Relaxed surfaces of Si2Al3 (Pmma)

Miller indices refer to the conventional cell with roughly a = 3.9 Å, b = 3.9 Å, c = 23.0 Å. A slab's termination, or an adsorbate's site, needn't be the most stable one. Unless it was free, the lattice is the bulk crystal's, which may come from another functional.

A (001) slab (12 Al and 8 Si atoms), relaxed in r2SCAN:
20
Lattice="3.8901 0 0 0 3.9453 0 0 0 35.173" pbc="T T F"
Al 1.945 0.986 6.915
Al 0 2.959 6.921
Al 0 0.986 8.939
Al 1.945 2.959 9.003
Al 1.945 0.986 10.935
Al 0 2.959 11.134
Si 0 0.986 12.801
Si 1.945 0.986 14.236
Si 1.945 2.959 15.568
Si 0 2.959 16.92
Si 0 0.986 18.253
Si 1.945 0.986 19.605
Si 1.945 2.959 20.937
Si 0 2.959 22.372
Al 0 0.986 24.039
Al 1.945 2.959 24.238
Al 1.945 0.986 26.17
Al 0 2.959 26.234
Al 0 0.986 28.252
Al 1.945 2.959 28.258
